Relaxed point defects in CoTiTaO6 (P42nm)

Each is one defect in a periodic cell, named by the atoms that it adds and removes. Nearby atoms may have rearranged, and its site needn't be the most stable one. Unless it was free, the lattice is the bulk crystal's, which may come from another functional.

One O vacancy (Co10O59Ta10Ti10, net moment 2 μB), relaxed in r2SCAN+U:
89
Lattice="4.5741 0 -8.8846 -4.5741 9.1481 0 18.2962 -13.7222 0" pbc="T T T"
Co 18.283 -9.154 -8.871
O 19.636 -7.757 -8.874
O 15.157 -3.202 -8.851
O 7.756 -1.393 -8.858
O 12.333 -1.377 -8.879
Co 9.084 -0.035 -8.879
Co 4.587 4.558 -8.88
O 16.848 -6.03 -8.803
Co 4.619 0.039 -8.824
O 6.064 1.512 -8.842
Ta 7.113 2.538 -7.603
Ta 20.652 -11.405 -7.406
O 19.178 -10.028 -7.413
O 17.374 -8.302 -7.401
Ta 15.864 -7.004 -7.444
O 14.536 -5.503 -7.419
O 12.83 -3.719 -7.424
Ta 11.427 -2.285 -7.406
O 10.001 -0.885 -7.428
O 8.221 0.905 -7.386
O 5.498 3.672 -7.388
O 3.705 5.435 -7.421
Ta 2.25 6.823 -7.4
O 3.793 0.968 -7.29
O 5.545 -0.842 -7.246
O 19.695 -12.339 -5.911
Ti 18.301 -9.182 -5.939
O 12.277 -6.017 -5.887
O 16.803 -6.041 -5.887
Ti 9.154 -4.547 -5.923
Ti 13.747 -4.547 -5.892
O 10.538 -3.182 -5.887
O 7.789 -1.452 -5.874
O 12.325 -1.402 -5.892
Ti 4.364 -0.227 -5.919
Ti 9.091 -0.057 -5.908
O 3.162 3.238 -5.875
O 1.388 5.932 -5.873
O 15.063 -7.796 -5.845
O 10.027 -5.495 -4.459
O 14.602 -5.501 -4.451
O 12.807 -3.676 -4.453
O 5.496 -0.88 -4.466
O 3.717 0.933 -4.479
Co 2.301 2.297 -4.467
O 17.364 -8.24 -4.448
Co 11.437 -6.86 -4.397
Co 15.956 -6.897 -4.414
O 8.239 -3.651 -4.426
Co 6.857 -2.296 -4.434
Co 11.432 -2.288 -4.439
O 10.051 -0.925 -4.422
O 8.195 0.849 -4.448
O 0.896 3.65 -4.428
O 16.859 -10.526 -2.989
Ta 9.152 -4.596 -2.963
O 5.973 -3.165 -2.977
O 10.56 -3.167 -2.991
O 7.71 -1.403 -2.97
O 1.427 1.392 -3.048
O 3.172 3.163 -2.986
Ta -0.033 4.597 -2.963
O -1.407 7.726 -3.002
O 15.103 -7.745 -2.949
Ta 13.697 -4.586 -2.905
Ta 4.616 0.033 -2.936
Ta 9.132 -0.008 -2.945
O 5.958 1.403 -2.904
O 12.37 -5.954 -2.837
Ti 2.197 2.225 -1.591
Ti 11.479 -6.824 -1.46
O 10.096 -5.423 -1.451
O 14.69 -5.437 -1.458
O 8.301 -3.618 -1.463
O 12.843 -3.573 -1.512
Ti 6.862 -2.305 -1.499
Ti 11.426 -2.289 -1.526
O 3.619 0.859 -1.459
O 0.892 3.668 -1.469
Ti -2.266 6.908 -1.515
O 14.6 -10.055 -1.436
O 12.805 -8.268 -1.43
O 5.428 -0.936 -1.44
O -0.895 5.471 -1.432
O 7.883 -5.837 -0.179
Co 9.213 -4.508 -0.014
O 5.962 -3.225 -0.001
O 5.854 1.315 -0.029
O -1.364 3.215 -0.006
